Relaxed point defects in GaTe (P63/mmc)

Each is one defect in a periodic cell, named by the atoms that it adds and removes. Nearby atoms may have rearranged, and its site needn't be the most stable one. Unless it was free, the lattice is the bulk crystal's, which may come from another functional.

One interstitial H atom (Ga28HTe28, charge +1), relaxed in r2SCAN+rVV10:
57
Lattice="8.136 7.046 0 -2.034 10.569 0 0 0 16.9856" pbc="T T T"
Te 4.084 4.691 1.745
Te 0.015 4.788 1.703
Te 6.036 8.171 1.694
Te 0.081 11.7 1.714
Te 4.083 11.75 1.748
Te 6.108 15.268 1.747
Te 2.052 8.222 1.773
Ga -0.007 2.354 2.573
Ga 2.066 5.875 3.033
Ga 6.104 5.854 3.031
Ga -0.013 9.372 3.034
Ga 4.061 9.423 3.033
Ga 2.052 12.935 3.032
Ga 6.081 12.93 3.031
H -0.051 2.369 4.246
Ga 2.064 5.874 5.46
Ga 6.103 5.853 5.462
Ga -0.014 9.372 5.458
Ga 4.059 9.424 5.459
Ga 2.05 12.933 5.46
Ga 6.082 12.93 5.461
Ga -0.008 2.354 5.919
Te 4.082 4.688 6.745
Te 2.05 8.222 6.718
Te 4.083 11.751 6.744
Te 6.109 15.268 6.746
Te 0.015 4.788 6.791
Te 6.035 8.171 6.798
Te 0.079 11.7 6.777
Te -0.017 2.35 10.268
Te 2.021 5.876 10.266
Te 6.087 5.87 10.268
Te -0.017 9.393 10.262
Te 4.049 9.402 10.263
Te 2.018 12.92 10.261
Te 6.082 12.922 10.264
Ga -0.004 4.702 11.525
Ga 4.065 4.694 11.526
Ga 2.031 8.223 11.526
Ga 6.092 8.219 11.525
Ga 0 11.739 11.525
Ga 4.063 11.745 11.526
Ga 6.101 15.266 11.527
Ga -0.004 4.701 13.953
Ga 4.065 4.694 13.952
Ga 2.033 8.224 13.952
Ga 6.092 8.219 13.953
Ga 0 11.74 13.954
Ga 4.062 11.744 13.953
Ga 6.1 15.266 13.953
Te -0.019 2.35 15.212
Te 2.022 5.877 15.21
Te 6.085 5.871 15.212
Te -0.015 9.392 15.217
Te 4.049 9.401 15.217
Te 2.018 12.921 15.218
Te 6.083 12.921 15.213

One interstitial H atom (Ga28HTe28, charge -1), loosely relaxed in r2SCAN+rVV10:
57
Lattice="8.136 7.046 0 -2.034 10.569 0 0 0 16.9856" pbc="T T T"
Te 0.024 11.732 1.748
Te 0.018 4.695 1.756
Te 4.083 4.69 1.751
Te 2.049 8.214 1.757
Te 6.116 8.22 1.756
Te 4.085 11.739 1.758
Te 6.124 15.264 1.753
Ga 0.012 2.344 3.016
Ga 2.042 5.868 3.028
Ga 6.106 5.867 3.021
Ga 0.007 9.392 3.031
Ga 4.067 9.393 3.03
Ga 2.037 12.916 3.027
Ga 6.107 12.918 3.026
Ga 0.009 2.344 5.446
Ga 2.045 5.876 5.458
Ga 6.111 5.872 5.452
Ga 0.017 9.389 5.462
Ga 4.072 9.39 5.462
Ga 2.045 12.916 5.458
Ga 6.104 12.913 5.455
Te 0.022 4.691 6.714
Te 4.091 4.696 6.724
Te 2.058 8.213 6.739
Te 6.125 8.217 6.72
Te 0.019 11.742 6.722
Te 4.088 11.735 6.728
Te 6.123 15.261 6.721
Te -0.015 2.386 10.224
Te 6.042 5.904 10.245
Te -0.054 9.414 10.235
Te 6.062 12.888 10.21
Te 2.06 12.958 10.198
Te 1.962 5.888 10.255
Te 4.067 9.367 10.273
Ga 0.013 11.791 11.443
Ga -0.05 4.704 11.514
Ga 4.027 4.716 11.495
Ga 2.045 8.276 11.451
Ga 4.04 11.679 11.455
Ga 6.049 15.247 11.453
Ga 6.792 7.846 11.87
H 8.081 7.13 12.531
Ga -0.083 4.718 13.948
Ga 4.003 4.725 13.93
Ga 1.94 8.254 13.878
Ga -0.114 11.781 13.872
Ga 3.987 11.805 13.888
Ga 5.996 15.326 13.877
Ga 5.952 8.31 14.05
Te -0.11 9.437 15.14
Te 1.952 5.918 15.178
Te 6.006 5.885 15.237
Te 3.908 9.472 15.219
Te 1.943 12.956 15.186
Te 6.005 12.958 15.187
Te -0.056 2.399 15.258

One interstitial H atom (Ga64HTe64, atomic moments summing to 0.6 μB), relaxed in r2SCAN+rVV10:
129
Lattice="16.272 0 0 8.136 14.092 0 0 0 16.9856" pbc="T T T"
Te 2.161 1.117 1.629
Te 14.141 1.12 1.632
Te 16.292 4.827 1.635
Te 6.115 1.182 1.78
Te 10.185 1.186 1.777
Te 4.091 4.705 1.788
Te 8.148 4.712 1.75
Te 12.21 4.706 1.788
Te 6.12 8.225 1.753
Te 10.177 8.227 1.76
Te 14.251 8.226 1.779
Te 18.322 8.224 1.778
Te 8.144 11.744 1.787
Te 12.215 11.747 1.779
Te 16.287 11.749 1.767
Te 20.356 11.749 1.776
Ga 16.292 2.352 2.549
Ga 4.076 2.349 3.03
Ga 8.153 2.37 3.034
Ga 12.228 2.352 3.031
Ga 6.137 5.889 3.035
Ga 10.168 5.888 3.034
Ga 14.265 5.869 3.03
Ga 18.319 5.871 3.031
Ga 8.148 9.387 3.035
Ga 12.213 9.394 3.035
Ga 16.291 9.404 3.035
Ga 20.367 9.396 3.035
Ga 10.181 12.936 3.03
Ga 14.258 12.921 3.034
Ga 18.321 12.927 3.034
Ga 22.386 12.939 3.031
H 16.298 2.341 4.246
Ga 4.075 2.349 5.462
Ga 8.152 2.369 5.458
Ga 12.229 2.35 5.463
Ga 6.136 5.888 5.458
Ga 10.169 5.887 5.458
Ga 14.265 5.868 5.463
Ga 18.319 5.871 5.461
Ga 8.148 9.385 5.458
Ga 12.212 9.394 5.458
Ga 16.29 9.404 5.458
Ga 20.366 9.395 5.458
Ga 10.18 12.934 5.463
Ga 14.257 12.92 5.458
Ga 18.321 12.925 5.459
Ga 22.386 12.937 5.462
Ga 16.291 2.35 5.944
Te 6.114 1.182 6.713
Te 10.184 1.186 6.716
Te 4.089 4.705 6.705
Te 8.149 4.712 6.741
Te 12.21 4.707 6.706
Te 6.119 8.225 6.74
Te 10.177 8.226 6.733
Te 14.251 8.226 6.715
Te 18.321 8.224 6.715
Te 8.143 11.743 6.706
Te 12.213 11.746 6.714
Te 16.285 11.75 6.726
Te 20.356 11.749 6.716
Te 2.16 1.115 6.864
Te 14.142 1.118 6.861
Te 16.292 4.825 6.857
Te 16.273 2.349 10.281
Te 4.077 2.353 10.265
Te 8.138 2.352 10.26
Te 12.197 2.352 10.265
Te 6.112 5.877 10.253
Te 10.165 5.876 10.254
Te 14.234 5.877 10.267
Te 18.315 5.878 10.265
Te 8.137 9.39 10.252
Te 12.204 9.393 10.261
Te 16.274 9.396 10.255
Te 20.344 9.393 10.26
Te 10.173 12.909 10.267
Te 14.241 12.917 10.255
Te 18.308 12.918 10.256
Te 22.374 12.909 10.264
Ga 2.045 1.168 11.526
Ga 6.107 1.171 11.526
Ga 10.163 1.171 11.526
Ga 14.223 1.167 11.526
Ga 4.079 4.706 11.527
Ga 8.135 4.701 11.526
Ga 12.191 4.704 11.527
Ga 16.272 4.711 11.527
Ga 6.104 8.22 11.525
Ga 10.164 8.22 11.526
Ga 14.238 8.229 11.527
Ga 18.304 8.228 11.526
Ga 8.133 11.732 11.528
Ga 12.211 11.74 11.526
Ga 16.271 11.745 11.525
Ga 20.332 11.74 11.526
Ga 2.044 1.167 13.952
Ga 6.107 1.169 13.952
Ga 10.162 1.17 13.952
Ga 14.223 1.166 13.953
Ga 4.078 4.704 13.951
Ga 8.135 4.7 13.953
Ga 12.192 4.702 13.951
Ga 16.272 4.71 13.953
Ga 6.103 8.219 13.953
Ga 10.165 8.218 13.953
Ga 14.238 8.228 13.953
Ga 18.304 8.227 13.953
Ga 8.133 11.73 13.952
Ga 12.21 11.739 13.952
Ga 16.271 11.743 13.953
Ga 20.332 11.739 13.952
Te 16.273 2.348 15.198
Te 4.077 2.352 15.212
Te 8.137 2.351 15.219
Te 12.196 2.352 15.214
Te 6.11 5.876 15.224
Te 10.166 5.874 15.225
Te 14.233 5.877 15.212
Te 18.315 5.876 15.214
Te 8.137 9.388 15.226
Te 12.203 9.393 15.218
Te 16.274 9.396 15.224
Te 20.344 9.394 15.218
Te 10.173 12.908 15.211
Te 14.24 12.917 15.223
Te 18.308 12.917 15.223
Te 22.373 12.907 15.214
